Relaxed structures: Pmmn Cu3Sn(100) on I-42m Cu2CdSiTe4(110)

4 cells of Cu3Sn(100) on 2 of Cu2CdSiTe4(110), with [011] along [1-11]; the film is strained by +2.9% and −4.6% in the plane and +1.3% along its normal. The learned potential PET-MAD placed the film on the substrate, for up to three pairs of terminations. DFT then relaxed up to 6 Å on each side of the interface, with the rest of the substrate held and the rest of the film rigid, and the same atoms of each slab alone.

The interface (12 Cd, 96 Cu, 12 Si, 24 Sn and 48 Te atoms), relaxed in r2SCAN+rVV10:
192
Lattice="7.3118 0 0 2.9308 13.9519 0 0 0 51.84" pbc="T T F"
Te 6.522 0.989 6.619
Te 4.332 7.965 6.619
Cu 4.304 0.522 7.434
Cu 2.113 7.498 7.434
Te 5.471 4.468 8.561
Te 3.28 11.444 8.561
Si 7.299 0.007 8.733
Si 5.109 6.983 8.733
Te 2.47 0.711 9.015
Te 7.591 7.687 9.015
Cd 3.101 3.408 9.436
Cd 8.223 10.384 9.436
Te 6.119 0.952 10.818
Te 3.928 7.928 10.818
Cu 6.066 3.551 10.888
Cu 3.876 10.527 10.888
Cu 1.588 6.955 11.1
Cu 6.71 13.931 11.1
Te 1.244 4.426 11.238
Te 6.366 11.402 11.238
Cd 0 0 13.196
Te 2.667 0.945 13.196
Si 2.561 3.488 13.196
Te 5.019 4.148 13.196
Cd 5.121 6.976 13.196
Te 7.789 7.921 13.196
Si 7.682 10.464 13.196
Te 2.829 11.124 13.196
Te 1.278 4.43 15.183
Te 6.399 11.405 15.183
Cu 3.656 0 15.359
Cu 6.216 3.488 15.359
Cu 1.465 6.976 15.359
Cu 4.026 10.464 15.359
Te 6.029 0.942 15.536
Te 3.839 7.918 15.536
Si 0 0 17.523
Te 2.458 0.66 17.523
Cd 2.561 3.488 17.523
Te 5.228 4.433 17.523
Si 5.121 6.976 17.523
Te 7.58 7.636 17.523
Cd 7.682 10.464 17.523
Te 3.037 11.409 17.523
Te 6.029 0.942 19.51
Te 3.839 7.918 19.51
Cu 3.656 0 19.686
Cu 6.216 3.488 19.686
Cu 1.465 6.976 19.686
Cu 4.026 10.464 19.686
Te 1.278 4.429 19.863
Te 6.399 11.405 19.863
Cd 0 0 21.85
Te 2.667 0.945 21.85
Si 2.561 3.488 21.85
Te 5.019 4.148 21.85
Cd 5.121 6.976 21.85
Te 7.789 7.921 21.85
Si 7.682 10.464 21.85
Te 2.829 11.124 21.85
Te 1.278 4.429 23.837
Te 6.399 11.405 23.837
Cu 3.656 0 24.013
Cu 6.216 3.488 24.013
Cu 1.465 6.976 24.013
Cu 4.026 10.464 24.013
Te 6.029 0.942 24.19
Te 3.839 7.918 24.19
Si 0 0 26.177
Te 2.458 0.66 26.177
Cd 2.561 3.488 26.177
Te 5.228 4.433 26.177
Si 5.121 6.976 26.177
Te 7.58 7.636 26.177
Cd 7.682 10.464 26.177
Te 3.037 11.409 26.177
Te 6.002 0.913 28.168
Te 3.889 7.89 28.196
Cu 6.259 3.442 28.254
Cu 1.472 6.984 28.332
Cu 3.95 10.483 28.39
Cu 6.528 13.91 28.373
Te 1.298 4.407 28.47
Te 6.335 11.356 28.526
Cd 5.705 6.787 30.079
Te 2.599 11.54 30.339
Si 2.58 3.301 30.389
Te 5.049 4.012 30.442
Te 2.709 0.817 30.629
Te 8.174 8.051 30.578
Si 7.542 10.573 30.651
Cd 7.095 0.467 30.863
Te 1.043 4.469 32.09
Cu 6.301 2.646 32.265
Te 4.813 8.351 32.37
Cu 3.297 10.522 32.456
Sn 6.546 11.369 33.152
Sn 0.419 0.71 33.894
Sn 4.813 4.162 34.016
Cu 5.14 1.506 34.142
Sn 1.718 7.747 34.079
Cu 5.98 13.835 34.092
Cu 2.574 2.499 34.217
Cu 6.575 8.845 34.244
Cu 8.736 10.366 34.233
Cu 4.127 12.079 34.186
Cu 8.445 12.98 34.212
Cu 7.456 3.364 34.3
Cu 2.282 5.067 34.252
Cu 4.265 6.74 34.256
Cu 6.741 6.17 34.382
Cu 3.863 9.568 34.512
Cu 6.253 0.459 36.272
Sn 3.654 1.262 36.313
Cu 1.033 2.13 36.31
Cu 5.875 2.978 36.34
Cu 3.246 3.921 36.342
Cu 4.895 10.948 36.33
Sn 9.618 11.732 36.252
Cu 6.919 12.574 36.267
Cu 4.49 13.431 36.336
Sn 7.989 4.808 36.413
Cu 5.305 5.582 36.362
Cu 2.877 6.478 36.356
Cu 7.58 7.467 36.391
Sn 5.061 8.248 36.42
Cu 2.385 9.071 36.417
Cu 7.322 9.998 36.351
Sn 0.459 0.69 38.508
Cu 5.244 1.527 38.495
Cu 2.545 2.524 38.494
Cu 7.396 3.295 38.533
Sn 4.82 4.156 38.545
Cu 2.315 5.038 38.541
Cu 6.875 6.032 38.524
Cu 4.012 9.521 38.542
Cu 8.905 10.343 38.504
Sn 6.329 11.19 38.538
Cu 3.786 12.019 38.517
Cu 8.448 12.991 38.459
Cu 5.982 13.787 38.525
Cu 4.42 6.788 38.55
Sn 1.863 7.683 38.559
Cu 6.672 8.561 38.56
Cu 6.137 0.448 40.707
Sn 3.624 1.305 40.67
Cu 1.047 2.172 40.706
Cu 5.894 2.963 40.729
Cu 3.213 3.936 40.707
Sn 8.012 4.793 40.67
Cu 5.435 5.66 40.706
Cu 2.971 6.451 40.729
Cu 7.602 7.424 40.707
Sn 5.089 8.281 40.67
Cu 2.512 9.148 40.706
Cu 7.36 9.939 40.729
Cu 4.679 10.912 40.707
Sn 9.478 11.769 40.67
Cu 6.901 12.636 40.706
Cu 4.437 13.427 40.729
Sn 0.398 0.741 42.853
Cu 5.119 1.536 42.871
Cu 2.59 2.495 42.854
Cu 7.444 3.406 42.868
Sn 4.787 4.229 42.853
Cu 2.196 5.024 42.871
Cu 6.979 5.983 42.854
Cu 4.521 6.894 42.868
Sn 1.864 7.717 42.853
Cu 6.585 8.512 42.871
Cu 4.056 9.471 42.854
Cu 8.909 10.382 42.868
Sn 6.252 11.204 42.853
Cu 3.661 12 42.871
Cu 8.444 12.959 42.854
Cu 5.986 13.87 42.868
Cu 1.128 2.146 44.944
Cu 5.927 2.938 44.902
Cu 5.517 5.634 44.944
Cu 3.004 6.426 44.902
Cu 2.593 9.122 44.944
Cu 7.392 9.914 44.902
Cu 6.982 12.61 44.944
Cu 4.469 13.402 44.902
Cu 6.175 0.371 44.957
Cu 3.251 3.859 44.957
Cu 7.64 7.347 44.957
Cu 4.717 10.835 44.957
Sn 3.667 1.254 45.29
Sn 8.056 4.742 45.29
Sn 5.132 8.23 45.29
Sn 9.521 11.718 45.29

The strained slab of Pmmn Cu3Sn(100) alone (72 Cu and 24 Sn atoms), relaxed in r2SCAN+rVV10:
96
Lattice="7.3118 0 0 2.9308 13.9519 0 0 0 25.6" pbc="T T F"
Sn 0.404 0.758 7.126
Sn 4.791 4.245 7.126
Sn 1.868 7.733 7.126
Sn 6.258 11.222 7.125
Cu 5.199 1.617 7.438
Cu 7.334 3.37 7.427
Cu 2.276 5.108 7.438
Cu 4.413 6.858 7.428
Cu 6.665 8.595 7.439
Cu 8.799 10.345 7.427
Cu 3.744 12.085 7.437
Cu 5.881 13.835 7.427
Cu 2.514 2.566 7.468
Cu 6.906 6.052 7.467
Cu 3.98 9.543 7.47
Cu 8.374 13.027 7.466
Cu 6.243 0.468 9.522
Sn 3.639 1.276 9.524
Cu 0.98 2.097 9.526
Cu 5.849 2.998 9.543
Cu 3.326 3.962 9.522
Sn 8.031 4.758 9.525
Cu 5.376 5.589 9.526
Cu 2.927 6.487 9.543
Cu 7.708 7.444 9.522
Sn 5.104 8.25 9.524
Cu 2.445 9.072 9.526
Cu 7.316 9.975 9.543
Cu 4.795 10.939 9.521
Sn 9.499 11.733 9.523
Cu 6.845 12.566 9.526
Cu 4.394 13.463 9.543
Sn 0.437 0.696 11.745
Cu 5.232 1.557 11.69
Cu 2.538 2.542 11.675
Cu 7.393 3.316 11.694
Sn 4.825 4.184 11.745
Cu 2.31 5.047 11.691
Cu 6.928 6.029 11.675
Cu 4.471 6.805 11.693
Sn 1.901 7.672 11.745
Cu 6.697 8.534 11.69
Cu 4.005 9.518 11.675
Cu 8.86 10.292 11.694
Sn 6.292 11.16 11.745
Cu 3.776 12.023 11.691
Cu 8.395 13.004 11.675
Cu 5.938 13.781 11.693
Sn 3.629 1.303 13.841
Sn 8.018 4.791 13.841
Sn 5.095 8.279 13.841
Sn 9.483 11.767 13.841
Cu 6.142 0.446 13.878
Cu 1.052 2.17 13.877
Cu 5.9 2.962 13.9
Cu 3.219 3.934 13.878
Cu 5.441 5.658 13.877
Cu 2.977 6.449 13.9
Cu 7.608 7.422 13.878
Cu 2.518 9.146 13.877
Cu 7.365 9.937 13.9
Cu 4.684 10.91 13.878
Cu 6.906 12.634 13.877
Cu 4.442 13.425 13.9
Sn 0.404 0.739 16.024
Cu 5.125 1.534 16.042
Cu 2.596 2.493 16.025
Cu 7.45 3.404 16.039
Sn 4.792 4.227 16.024
Cu 2.201 5.022 16.042
Cu 6.984 5.981 16.025
Cu 4.526 6.892 16.039
Sn 1.869 7.715 16.024
Cu 6.59 8.51 16.042
Cu 4.061 9.469 16.025
Cu 8.915 10.38 16.039
Sn 6.258 11.203 16.024
Cu 3.667 11.998 16.042
Cu 8.45 12.957 16.025
Cu 5.992 13.868 16.039
Cu 6.18 0.369 18.128
Cu 1.133 2.144 18.115
Cu 5.932 2.936 18.073
Cu 3.257 3.857 18.128
Cu 5.522 5.632 18.115
Cu 3.009 6.424 18.073
Cu 7.645 7.345 18.128
Cu 2.599 9.12 18.115
Cu 7.398 9.912 18.073
Cu 4.722 10.833 18.128
Cu 6.987 12.608 18.115
Cu 4.475 13.4 18.073
Sn 3.672 1.252 18.461
Sn 8.061 4.74 18.461
Sn 5.138 8.228 18.461
Sn 9.527 11.716 18.461
